Relaxed structures from a DFT study of W on Si's site paired with one Si vacancy in W5Si3 (I4/mcm)

They can include metastable forms and reference structures, such as a clean host or a free molecule. Learned potentials proposed many of the starting structures, and made any amorphous part.

A periodic cell (Si46W81), relaxed in r2SCAN:
127
Lattice="9.6182 -9.6182 0 -9.6182 -9.6182 0 9.6182 0 -9.881" pbc="T T T"
W 12.266 -15.146 -9.875
W 13.704 -12.265 -9.871
W 8.908 -11.79 -9.863
W 11.774 -10.346 -9.877
W 7.472 -8.894 -9.879
Si 12.813 -8.001 -9.876
W 10.352 -7.47 -9.865
W 5.54 -6.961 -9.871
W 6.964 -4.072 -9.862
Si 11.234 -3.198 -9.877
Si 8 -16.049 -9.84
Si 6.441 -11.242 -9.817
Si 0.012 -9.62 -8.654
W 4.798 -9.607 -8.654
W 9.611 -4.82 -8.653
Si 4.825 -14.412 -8.648
W 9.54 -14.356 -8.622
Si 9.61 -9.641 -8.643
W 14.457 -9.586 -8.636
Si 4.81 -4.81 -8.648
W 8.936 -17.102 -7.399
W 7.004 -15.036 -7.403
W 2.661 -13.705 -7.415
W 12.284 -13.685 -7.417
W 5.565 -12.252 -7.412
W 0.731 -11.774 -7.417
W 10.293 -11.821 -7.412
Si 3.206 -11.236 -7.405
Si 12.8 -11.219 -7.426
W 7.44 -10.35 -7.41
W 2.157 -8.879 -7.414
W 11.76 -8.899 -7.416
Si 6.421 -8.009 -7.419
W 8.887 -7.479 -7.417
W 4.066 -6.957 -7.411
W 13.709 -6.949 -7.443
Si 1.585 -6.374 -7.413
Si 11.234 -6.429 -7.416
W 6.965 -5.545 -7.418
Si 8.004 -3.196 -7.414
W 5.533 -2.651 -7.415
W 7.465 -0.718 -7.447
Si 6.458 -17.55 -7.298
Si 4.807 -14.411 -6.187
W 9.564 -14.333 -6.191
Si 0.011 -9.642 -6.184
W 4.801 -9.6 -6.179
Si 9.61 -9.638 -6.183
W 14.433 -9.612 -6.178
Si 4.812 -4.81 -6.178
W 9.614 -4.818 -6.18
W 7.9 -16.136 -4.952
W 8.915 -11.791 -4.958
Si 6.434 -11.227 -5.011
Si 12.768 -8.016 -4.953
W 5.391 -16.581 -4.932
W 2.646 -15.163 -4.942
W 6.938 -13.649 -4.943
Si 1.611 -12.818 -4.945
W 4.088 -12.275 -4.949
W -0.741 -11.784 -4.943
W 2.152 -10.347 -4.948
W 11.767 -10.342 -4.937
W -2.157 -9.031 -4.946
W 7.47 -8.899 -4.941
Si 3.207 -8.004 -4.922
W 0.776 -7.493 -4.945
W 10.322 -7.468 -4.943
W 5.535 -6.961 -4.947
Si 8 -6.431 -4.946
W 2.65 -5.521 -4.947
W 6.966 -4.103 -4.944
Si 1.635 -3.184 -4.931
W 4.09 -2.654 -4.946
Si 6.409 -1.654 -4.936
W -0.006 -14.433 -3.7
Si 4.793 -14.408 -3.701
W -4.81 -9.611 -3.706
Si 0.01 -9.641 -3.7
W 4.822 -9.626 -3.705
Si 9.612 -9.625 -3.709
W 0.022 -4.798 -3.716
Si 4.81 -4.808 -3.707
Si -3.16 -7.974 -2.569
W 2.156 -18.513 -2.47
Si 1.615 -16.047 -2.481
W 2.652 -13.707 -2.468
Si 8.012 -12.805 -2.49
W -4.076 -12.273 -2.468
W 5.535 -12.261 -2.47
W 0.726 -11.773 -2.48
Si 3.195 -11.236 -2.481
W 7.466 -10.343 -2.473
W 2.161 -8.899 -2.469
Si 6.425 -8.008 -2.468
W -0.682 -7.483 -2.498
W 8.892 -7.465 -2.465
W 4.092 -6.959 -2.471
Si 1.627 -6.423 -2.458
W -2.677 -5.496 -2.475
W 6.959 -5.544 -2.481
W 2.667 -4.083 -2.466
W 0.736 -2.142 -2.455
Si 3.205 -1.612 -2.451
W 4.086 -16.576 -2.434
Si -1.612 -12.821 -2.449
W -2.152 -10.352 -2.438
W -0.006 -14.439 -1.224
Si 4.807 -14.415 -1.23
W -4.773 -9.604 -1.242
Si 0.003 -9.629 -1.228
W 4.807 -9.614 -1.229
Si 9.619 -9.614 -1.235
W -0.005 -4.813 -1.249
Si 4.819 -4.803 -1.232
W 0.732 -17.069 -0.015
W -2.638 -13.704 0
Si 1.619 -12.814 -0.007
W -5.527 -12.272 0
Si 6.425 -11.228 -0.006
W -7.457 -10.344 -0.004
W 7.469 -8.888 -0.001
Si -6.423 -8 -0.017
W 5.536 -6.956 -0.01
Si -1.616 -6.429 -0.044
W 2.661 -5.535 -0.004
W -0.725 -2.152 -0.005

A periodic cell (Si46W81), relaxed in r2SCAN:
127
Lattice="9.6182 -9.6182 0 -9.6182 -9.6182 0 9.6182 0 -9.881" pbc="T T T"
W 12.286 -15.152 -9.878
W 13.704 -12.279 -9.876
W 8.892 -11.758 -9.878
Si 6.425 -11.22 -9.88
W 11.765 -10.34 -9.876
Si 3.205 -8.001 -9.88
W 10.287 -7.403 -9.876
W 7.024 -4.139 -9.876
Si 8.001 -16.043 -9.837
Si 4.806 -14.414 -8.653
Si 0.012 -9.62 -8.653
W 4.795 -9.631 -8.652
Si 9.611 -9.594 -8.653
W 9.54 -4.886 -8.668
Si 4.833 -4.815 -8.653
W 9.615 -14.429 -8.637
W 14.454 -9.59 -8.639
Si 6.435 -7.991 -7.482
W 13.705 -6.96 -7.451
W 7.466 -0.721 -7.451
W 8.939 -17.101 -7.395
W 6.943 -15.105 -7.394
W 2.64 -13.709 -7.42
W 12.29 -13.696 -7.417
Si 8.008 -12.796 -7.418
W 5.529 -12.261 -7.42
W 0.717 -11.786 -7.421
W 10.349 -11.755 -7.417
Si 3.189 -11.237 -7.386
Si 12.817 -11.227 -7.435
W 7.469 -10.326 -7.418
W 2.165 -8.897 -7.42
W 11.769 -8.891 -7.411
W 8.9 -7.445 -7.427
W 4.1 -6.957 -7.418
Si 1.63 -6.418 -7.418
Si 11.235 -6.427 -7.409
W 6.981 -5.526 -7.427
Si 8 -3.191 -7.409
W 5.535 -2.657 -7.411
Si 6.459 -17.586 -7.298
Si 4.782 -14.416 -6.186
W 9.635 -14.41 -6.173
Si 0.01 -9.645 -6.186
W 4.824 -9.603 -6.183
Si 9.612 -9.605 -6.181
W 14.426 -9.618 -6.178
Si 4.821 -4.814 -6.181
W 9.618 -4.809 -6.187
W 6.923 -13.64 -4.955
Si 11.243 -12.802 -4.955
W 0.786 -7.503 -4.955
Si 8.003 -6.423 -4.963
W 5.397 -16.584 -4.938
W 7.903 -16.141 -4.946
W 2.643 -15.164 -4.943
Si 1.61 -12.816 -4.925
W 4.08 -12.277 -4.941
W -0.739 -11.783 -4.943
W 8.903 -11.764 -4.942
Si 6.421 -11.213 -4.947
W 2.149 -10.346 -4.941
W 11.769 -10.339 -4.94
W -2.158 -9.03 -4.938
W 7.466 -8.885 -4.942
Si 3.213 -8.005 -4.947
Si 12.773 -8.016 -4.938
W 10.327 -7.464 -4.927
W 5.541 -6.96 -4.942
W 2.662 -5.524 -4.942
W 6.962 -4.099 -4.927
W 4.087 -2.657 -4.94
Si 6.41 -1.653 -4.939
W -0.009 -14.435 -3.706
Si 4.793 -14.422 -3.698
W -4.795 -9.603 -3.704
Si 0.005 -9.634 -3.698
W 4.809 -9.617 -3.703
Si 9.616 -9.616 -3.705
W 0.012 -4.796 -3.703
Si 4.81 -4.81 -3.705
W 2.156 -18.511 -2.463
Si 1.615 -16.042 -2.465
W 2.655 -13.703 -2.467
Si -1.616 -12.811 -2.465
Si 8.007 -12.793 -2.477
W -4.085 -12.27 -2.463
W 5.529 -12.269 -2.475
W 0.723 -11.771 -2.467
Si 3.192 -11.235 -2.47
W 7.464 -10.334 -2.466
W 2.157 -8.897 -2.475
Si -3.147 -7.955 -2.495
Si 6.422 -8.004 -2.472
W -0.668 -7.462 -2.479
W 8.886 -7.465 -2.464
W 4.092 -6.962 -2.466
Si 1.633 -6.42 -2.477
W -2.654 -5.476 -2.479
W 6.961 -5.54 -2.464
W 2.653 -4.083 -2.465
W 0.725 -2.155 -2.465
Si 3.196 -1.612 -2.478
W 4.09 -16.573 -2.434
W -2.147 -10.336 -2.433
W -0.01 -14.435 -1.23
Si 4.828 -14.424 -1.226
W -4.799 -9.607 -1.246
Si 0.002 -9.599 -1.226
W 4.81 -9.616 -1.228
Si 9.619 -9.618 -1.236
W -0.092 -4.899 -1.229
Si 4.808 -4.807 -1.236
W 0.742 -17.081 -0.021
W -2.655 -13.683 -0.021
Si 1.614 -12.812 -0.003
W -5.561 -12.274 -0.01
Si 6.42 -11.255 -0.002
W -7.465 -10.369 -0.01
W -2.173 -8.857 -0.005
W 7.466 -8.891 -0.004
Si 3.171 -8.006 -0.002
W -4.051 -6.982 -0.006
W 5.535 -6.96 -0.004
W 2.656 -5.539 -0.005
Si 1.565 -3.243 -0.009
W -0.731 -2.152 -0.005

A periodic cell (Si46W81), relaxed in r2SCAN:
127
Lattice="9.6182 -9.6182 0 -9.6182 -9.6182 0 9.6182 0 -9.881" pbc="T T T"
W 12.272 -15.151 -9.874
W 13.7 -12.263 -9.873
W 8.894 -11.773 -9.874
W 11.782 -10.345 -9.874
W 7.467 -8.886 -9.878
W 17.07 -8.904 -9.87
W 10.349 -7.464 -9.859
W 5.54 -6.96 -9.878
W 15.14 -6.975 -9.87
W 6.963 -4.077 -9.859
Si 11.232 -3.194 -9.874
Si 7.983 -16.062 -9.738
W 4.806 -9.62 -8.656
W 9.608 -4.819 -8.651
Si 4.814 -14.442 -8.646
W 9.63 -14.415 -8.634
Si -0.016 -9.613 -8.646
Si 9.616 -9.62 -8.65
W 14.507 -9.538 -8.63
Si 4.806 -4.811 -8.65
W 8.925 -17.078 -7.372
W 6.967 -15.12 -7.372
W 2.66 -13.712 -7.418
W 12.289 -13.674 -7.415
Si 8.008 -12.807 -7.411
W 5.53 -12.279 -7.415
W 0.714 -11.766 -7.418
W 10.371 -11.755 -7.415
Si 3.189 -11.237 -7.406
Si 12.858 -11.187 -7.416
W 7.463 -10.347 -7.413
W 2.147 -8.896 -7.415
W 11.768 -8.887 -7.417
Si 6.421 -8.006 -7.421
W 8.891 -7.464 -7.418
W 4.08 -6.963 -7.413
W 13.741 -7.021 -7.439
Si 1.62 -6.418 -7.411
Si 11.247 -6.422 -7.416
W 6.963 -5.535 -7.418
Si 8.005 -3.18 -7.416
W 5.54 -2.659 -7.417
W 7.405 -0.685 -7.439
Si 4.788 -14.437 -6.191
W 9.648 -14.397 -6.17
Si -0.01 -9.639 -6.191
W 4.81 -9.616 -6.182
Si 9.616 -9.615 -6.177
W 14.502 -9.542 -6.197
Si 4.812 -4.811 -6.177
W 9.612 -4.815 -6.18
W 5.397 -16.604 -4.977
W -2.177 -9.03 -4.977
W 7.901 -16.144 -4.942
W 2.648 -15.165 -4.939
W 6.923 -13.651 -4.943
Si 1.609 -12.818 -4.946
W 4.079 -12.281 -4.943
W -0.739 -11.779 -4.939
W 8.903 -11.765 -4.947
Si 6.418 -11.219 -4.947
W 2.146 -10.348 -4.943
W 11.779 -10.335 -4.946
W 7.467 -8.891 -4.944
Si 3.208 -8.008 -4.947
Si 12.768 -8.015 -4.938
W 0.775 -7.504 -4.944
W 10.319 -7.458 -4.943
W 5.536 -6.96 -4.944
Si 7.998 -6.428 -4.938
W 2.662 -5.524 -4.947
W 6.968 -4.107 -4.943
Si 1.632 -3.176 -4.927
W 4.092 -2.648 -4.946
Si 6.411 -1.659 -4.938
W -0.006 -14.432 -3.701
Si 4.791 -14.427 -3.703
W -4.807 -9.616 -3.719
Si -0.001 -9.635 -3.703
W 4.813 -9.614 -3.703
Si 9.619 -9.612 -3.706
W 0.021 -4.787 -3.703
Si 4.815 -4.808 -3.706
Si -3.159 -7.967 -2.611
W 2.155 -18.509 -2.47
Si 1.61 -16.046 -2.464
W 2.651 -13.71 -2.467
Si -1.619 -12.816 -2.464
Si 8.008 -12.799 -2.473
W -4.083 -12.272 -2.47
W 5.527 -12.264 -2.469
W 0.717 -11.776 -2.467
Si 3.188 -11.239 -2.494
W 7.47 -10.343 -2.485
W 2.162 -8.9 -2.47
W -0.677 -7.482 -2.49
W 8.882 -7.463 -2.465
W 4.084 -6.957 -2.485
Si 1.627 -6.419 -2.472
W -2.673 -5.485 -2.49
W 6.963 -5.545 -2.465
W 2.671 -4.076 -2.467
W 0.732 -2.137 -2.467
W 4.085 -16.575 -2.432
W -2.148 -10.341 -2.432
Si 6.417 -8.009 -2.444
Si 3.202 -1.606 -2.445
W -4.781 -9.589 -1.251
W -0.026 -14.452 -1.225
Si 4.807 -14.417 -1.231
Si 0.01 -9.62 -1.232
W 4.802 -9.624 -1.227
Si 9.61 -9.61 -1.232
W 0.001 -4.807 -1.242
Si 4.817 -4.816 -1.232
Si -1.617 -6.426 -0.054
W 0.72 -17.085 -0.012
W -2.659 -13.707 -0.012
Si 1.612 -12.815 -0.023
W -5.536 -12.274 -0.007
Si -3.194 -11.235 0
Si 6.425 -11.238 -0.01
W -7.466 -10.344 -0.007
Si -6.426 -8.002 0
Si 3.189 -8.002 -0.009
W 2.659 -5.531 -0.01
W -0.723 -2.149 -0.01

A periodic cell (Si46W81), relaxed in r2SCAN:
127
Lattice="9.6182 -9.6182 0 -9.6182 -9.6182 0 9.6182 0 -9.881" pbc="T T T"
W 12.27 -15.153 -9.873
W 8.895 -11.756 -9.877
Si 6.425 -11.229 -9.878
W 2.138 -10.331 -9.868
Si 3.19 -7.999 -9.874
Si 12.83 -8.007 -9.874
W 10.366 -7.461 -9.872
W 5.541 -6.959 -9.87
W 15.153 -6.943 -9.861
W 12.286 -5.536 -9.878
W 6.971 -4.085 -9.865
Si 11.237 -3.194 -9.86
W 8.911 -2.142 -9.878
Si 8.005 -16.116 -9.562
Si 4.824 -14.403 -8.655
W 4.803 -9.612 -8.653
W 9.618 -4.831 -8.652
W 9.607 -14.388 -8.64
Si 9.626 -9.605 -8.649
W 14.46 -9.611 -8.635
Si -0.044 -9.515 -8.623
Si 4.801 -4.819 -8.65
W 6.742 -17.555 -7.371
W 7.003 -14.997 -7.39
W 2.66 -13.701 -7.415
W 12.265 -13.74 -7.415
Si 8.018 -12.73 -7.42
W 5.539 -12.257 -7.41
W 0.725 -11.755 -7.413
W 10.364 -11.745 -7.411
Si 3.18 -11.222 -7.41
Si 12.827 -11.235 -7.421
W 7.46 -10.298 -7.412
W 2.119 -8.861 -7.399
W 11.788 -8.893 -7.416
Si 6.407 -7.993 -7.417
W 8.896 -7.456 -7.419
W 4.038 -6.956 -7.412
W 13.751 -6.955 -7.436
Si 1.437 -6.484 -7.408
Si 11.261 -6.43 -7.415
W 6.951 -5.548 -7.418
Si 8.02 -3.236 -7.406
W 5.513 -2.69 -7.415
W 7.486 -0.83 -7.436
Si 4.799 -14.406 -6.18
W 9.605 -14.374 -6.174
W 4.804 -9.612 -6.181
Si 9.623 -9.602 -6.178
W 14.459 -9.613 -6.186
Si -0.052 -9.52 -6.211
Si 4.807 -4.821 -6.177
W 9.625 -4.831 -6.176
W 5.411 -16.579 -4.963
W 7.941 -16.168 -5.034
Si 1.617 -12.819 -4.958
W -0.709 -11.777 -4.953
W 2.132 -10.341 -4.961
W 5.534 -6.962 -4.95
W 2.652 -15.169 -4.944
W 6.939 -13.652 -4.907
W 4.08 -12.271 -4.943
W 8.907 -11.756 -4.938
Si 6.421 -11.218 -4.949
W 11.772 -10.345 -4.942
W -2.168 -9.057 -4.922
W 7.463 -8.89 -4.939
Si 3.207 -8.005 -4.94
Si 12.787 -8.02 -4.949
W 0.78 -7.486 -4.899
W 10.333 -7.46 -4.938
Si 8.002 -6.428 -4.936
W 2.659 -5.521 -4.949
W 6.97 -4.115 -4.942
Si 1.629 -3.186 -4.939
W 4.087 -2.664 -4.935
Si 6.417 -1.679 -4.945
W 0.004 -14.436 -3.699
Si 4.783 -14.423 -3.699
W -4.812 -9.625 -3.716
Si 0.018 -9.645 -3.706
W 4.82 -9.611 -3.701
Si 9.622 -9.612 -3.704
W 0.02 -4.782 -3.705
Si 4.818 -4.815 -3.704
Si -3.167 -7.98 -2.591
W 2.162 -18.504 -2.483
W 2.651 -13.714 -2.463
Si -1.616 -12.816 -2.488
Si 8.009 -12.808 -2.457
W -4.086 -12.273 -2.472
W 5.528 -12.273 -2.47
W 0.725 -11.779 -2.456
Si 3.19 -11.234 -2.499
W 7.468 -10.355 -2.496
W 2.165 -8.895 -2.463
W -0.698 -7.485 -2.476
W 8.875 -7.467 -2.492
W 4.087 -6.962 -2.484
Si 1.623 -6.423 -2.482
W 6.969 -5.553 -2.465
W -2.666 -5.511 -2.502
W 2.672 -4.082 -2.465
W 0.737 -2.141 -2.472
W 4.084 -16.582 -2.42
Si 1.61 -16.052 -2.442
W -2.148 -10.357 -2.416
Si 6.421 -8.009 -2.427
Si 3.197 -1.606 -2.434
W -0.047 -14.462 -1.228
Si 4.814 -14.425 -1.233
W -4.78 -9.59 -1.247
Si 0.011 -9.616 -1.234
W 4.806 -9.627 -1.224
Si 9.631 -9.619 -1.238
W 0.009 -4.811 -1.243
Si 4.817 -4.81 -1.237
W 0.72 -17.081 -0.059
W -2.636 -13.7 -0.063
Si 1.603 -12.823 -0.025
W -5.531 -12.267 -0.004
W 4.072 -12.281 -0.004
Si 6.421 -11.26 -0.004
W 2.156 -10.353 0.001
W -2.152 -8.882 -0.002
W 7.475 -8.949 -0.033
Si -1.612 -6.426 -0.048

A periodic cell (Si46W81), relaxed in r2SCAN:
127
Lattice="9.6182 -9.6182 0 -9.6182 -9.6182 0 9.6182 0 -9.881" pbc="T T T"
W 12.269 -15.153 -9.851
W 13.704 -12.266 -9.865
Si 6.426 -11.227 -9.862
W 2.16 -10.343 -9.876
W 10.35 -7.464 -9.87
Si 11.236 -3.194 -9.872
Si 8.011 -16.039 -9.838
Si 12.81 -7.995 -9.843
W 5.555 -6.961 -9.838
W 6.965 -4.072 -9.85
Si 4.808 -14.409 -8.671
Si 0.002 -9.614 -8.657
W 4.796 -9.609 -8.656
W 9.632 -4.833 -8.651
W 9.616 -14.419 -8.636
Si 9.621 -9.618 -8.648
W 14.479 -9.577 -8.637
Si 4.805 -4.812 -8.641
W 13.749 -6.953 -7.499
W 7.462 -0.724 -7.478
W 8.904 -17.101 -7.394
W 6.953 -15.096 -7.448
W 2.679 -13.71 -7.444
W 12.271 -13.695 -7.405
Si 7.998 -12.785 -7.406
W 5.511 -12.278 -7.4
W 0.722 -11.777 -7.424
W 10.347 -11.767 -7.412
Si 3.187 -11.231 -7.404
Si 12.825 -11.23 -7.45
W 7.464 -10.33 -7.412
W 2.147 -8.888 -7.409
W 11.775 -8.922 -7.381
Si 6.422 -8.002 -7.422
W 8.906 -7.462 -7.43
W 4.068 -6.965 -7.412
Si 1.6 -6.42 -7.406
W 6.97 -5.542 -7.415
Si 8.008 -3.201 -7.421
W 5.535 -2.675 -7.414
Si 11.275 -6.444 -7.335
Si 6.432 -17.554 -7.099
Si 4.859 -14.519 -6.167
W 9.581 -14.442 -6.167
W 14.449 -9.677 -6.173
Si -0.002 -9.64 -6.189
W 4.799 -9.602 -6.183
Si 9.613 -9.616 -6.184
Si 4.804 -4.826 -6.177
W 9.631 -4.814 -6.183
W 3.28 -17.436 -4.943
W 7.688 -16.113 -4.943
W 2.652 -14.977 -4.943
W 6.928 -13.607 -4.943
Si 1.594 -12.762 -4.943
Si 11.215 -12.817 -4.943
W 4.068 -12.28 -4.943
W -0.735 -11.786 -4.943
W 8.907 -11.743 -4.943
Si 6.409 -11.191 -4.943
W 2.155 -10.332 -4.943
W 11.772 -10.34 -4.943
W -2.163 -9.053 -4.943
W 7.474 -8.868 -4.943
Si 3.167 -7.993 -4.943
W 0.674 -7.478 -4.943
W 10.331 -7.478 -4.943
W 5.524 -6.972 -4.943
Si 8.012 -6.429 -4.943
W 2.639 -5.532 -4.943
W 6.966 -4.126 -4.943
W 4.078 -2.683 -4.943
Si 6.422 -1.695 -4.943
Si 4.859 -14.519 -3.719
W 0.013 -14.432 -3.704
W -4.787 -9.677 -3.713
Si -0.002 -9.64 -3.697
W 4.799 -9.602 -3.703
Si 9.613 -9.616 -3.702
W -0.038 -4.824 -3.719
Si 4.804 -4.826 -3.709
Si -3.187 -7.936 -2.787
Si 1.657 -16.062 -2.551
W 2.157 -18.54 -2.506
Si -1.61 -12.819 -2.465
Si 7.998 -12.785 -2.48
W -4.083 -12.293 -2.472
W 5.511 -12.278 -2.486
W 0.722 -11.777 -2.462
Si 3.186 -11.231 -2.483
W 7.464 -10.33 -2.474
W 2.147 -8.888 -2.478
Si 6.422 -8.002 -2.464
W -0.714 -7.483 -2.492
W 8.906 -7.462 -2.456
W 4.068 -6.965 -2.474
Si 1.6 -6.42 -2.48
W 6.97 -5.542 -2.471
W 2.653 -4.076 -2.481
W 0.728 -2.148 -2.475
W 4.131 -16.571 -2.387
W 2.679 -13.71 -2.442
W -2.156 -10.342 -2.408
W -2.665 -5.477 -2.438
Si 3.206 -1.611 -2.437
W -0.002 -4.801 -1.25
W 0.014 -14.451 -1.235
Si 4.808 -14.409 -1.216
W -4.757 -9.578 -1.249
Si 0.002 -9.614 -1.229
W 4.796 -9.609 -1.23
Si 9.621 -9.618 -1.238
Si 4.805 -4.812 -1.245
W 0.732 -17.082 -0.016
W -2.653 -13.69 -0.036
Si 1.618 -12.813 -0.014
W -5.532 -12.266 -0.021
W -0.723 -11.772 0
Si 6.426 -11.227 -0.024
W 2.16 -10.343 -0.01
W -2.154 -8.873 0
W 7.464 -8.873 -0.005
Si -6.427 -7.995 -0.043
W 5.555 -6.961 -0.048
Si -1.608 -6.421 -0.048
W 2.651 -5.535 -0.036
W -0.723 -2.154 -0.005

A periodic cell (Si46W81), relaxed in r2SCAN:
127
Lattice="9.6182 -9.6182 0 -9.6182 -9.6182 0 9.6182 0 -9.881" pbc="T T T"
W 7.443 -9.035 -9.872
Si 3.164 -8.018 -9.874
W 6.941 -4.036 -9.855
Si 11.247 -3.186 -9.867
Si 7.993 -16.051 -9.84
W 10.403 -7.485 -9.846
Si 9.626 -9.634 -8.657
Si 4.817 -14.424 -8.648
W 9.614 -14.435 -8.639
Si 0.008 -9.617 -8.647
W 4.801 -9.632 -8.649
W 14.448 -9.598 -8.64
Si 4.793 -4.806 -8.646
W 9.63 -4.795 -8.648
Si 12.807 -11.234 -7.464
Si 6.444 -7.986 -7.506
W 7.467 -0.726 -7.451
W 8.91 -17.104 -7.403
W 6.953 -15.13 -7.377
W 2.666 -13.71 -7.406
W 12.284 -13.71 -7.418
Si 8.003 -12.807 -7.427
W 5.524 -12.267 -7.412
W 0.725 -11.763 -7.408
W 10.343 -11.763 -7.417
Si 3.189 -11.234 -7.361
W 7.467 -10.344 -7.374
W 2.165 -8.901 -7.416
W 11.783 -8.901 -7.409
W 8.91 -7.486 -7.422
W 4.093 -6.964 -7.387
W 13.712 -6.964 -7.437
Si 1.619 -6.432 -7.403
Si 11.237 -6.432 -7.422
W 6.953 -5.512 -7.448
Si 8.003 -3.189 -7.398
W 5.524 -2.649 -7.413
Si 6.444 -17.604 -7.319
Si 4.793 -14.424 -6.178
W 9.63 -14.413 -6.177
Si 0.008 -9.634 -6.168
W 4.83 -9.598 -6.184
Si 9.627 -9.617 -6.178
W 14.419 -9.632 -6.176
Si 4.817 -4.805 -6.176
W 9.614 -4.817 -6.185
W 6.941 -13.654 -4.969
Si 11.247 -12.804 -4.958
W -2.175 -9.035 -4.952
Si 12.783 -8.018 -4.95
W 0.785 -7.485 -4.978
Si 7.993 -6.432 -4.984
W 5.42 -16.595 -4.923
W 2.652 -15.171 -4.942
Si 1.607 -12.823 -4.924
W 4.076 -12.279 -4.935
W -0.723 -11.766 -4.933
W 8.908 -11.761 -4.942
Si 6.421 -11.224 -4.939
W 2.133 -10.349 -4.921
W 11.777 -10.344 -4.933
W 7.464 -8.89 -4.94
Si 3.208 -8.007 -4.931
W 10.333 -7.459 -4.932
W 5.535 -6.958 -4.934
W 2.667 -5.518 -4.934
W 6.972 -4.099 -4.926
W 4.087 -2.651 -4.937
Si 6.413 -1.664 -4.932
W -1.666 -6.541 -4.85
W -0.012 -14.45 -3.707
Si 4.803 -14.425 -3.7
W -4.773 -9.585 -3.696
W 4.81 -9.621 -3.707
Si 9.617 -9.609 -3.709
Si -0.042 -9.518 -3.671
W 0.01 -4.762 -3.701
Si 4.811 -4.813 -3.707
W 2.153 -18.508 -2.472
W 4.127 -16.606 -2.472
Si 1.627 -16.05 -2.472
W 2.647 -13.71 -2.472
Si -1.609 -12.82 -2.472
Si 8.021 -12.752 -2.472
W -4.095 -12.299 -2.472
W 5.54 -12.28 -2.472
W 0.716 -11.758 -2.472
Si 3.178 -11.23 -2.472
W -2.155 -10.357 -2.472
W 7.459 -10.314 -2.472
W 2.132 -8.864 -2.472
Si 6.404 -7.999 -2.472
Si -2.926 -7.925 -2.473
W 8.882 -7.458 -2.472
W 4.053 -6.953 -2.472
Si 1.459 -6.482 -2.472
W 6.957 -5.547 -2.472
W -2.604 -5.439 -2.472
W 2.662 -4.113 -2.472
W 0.752 -2.125 -2.472
Si 3.215 -1.606 -2.472
Si -0.042 -9.518 -1.273
W -0.012 -14.45 -1.236
Si 4.803 -14.425 -1.243
W -4.773 -9.585 -1.248
W 4.81 -9.621 -1.237
Si 9.617 -9.609 -1.234
W 0.009 -4.761 -1.242
Si 4.811 -4.813 -1.237
W -1.666 -6.541 -0.094
W 0.715 -17.077 -0.012
W 2.652 -15.171 -0.002
W -2.647 -13.718 -0.018
Si 1.607 -12.823 -0.02
W -5.531 -12.269 -0.006
W 4.076 -12.279 -0.008
W -0.724 -11.766 -0.011
Si -3.205 -11.282 -0.012
Si 6.422 -11.224 -0.005
W -7.459 -10.344 -0.011
W 2.133 -10.349 -0.023
W 7.464 -8.89 -0.004
Si 3.208 -8.007 -0.012
W -4.198 -6.977 -0.02
W 5.535 -6.958 -0.01
W 2.667 -5.519 -0.009
W -0.71 -2.143 -0.002
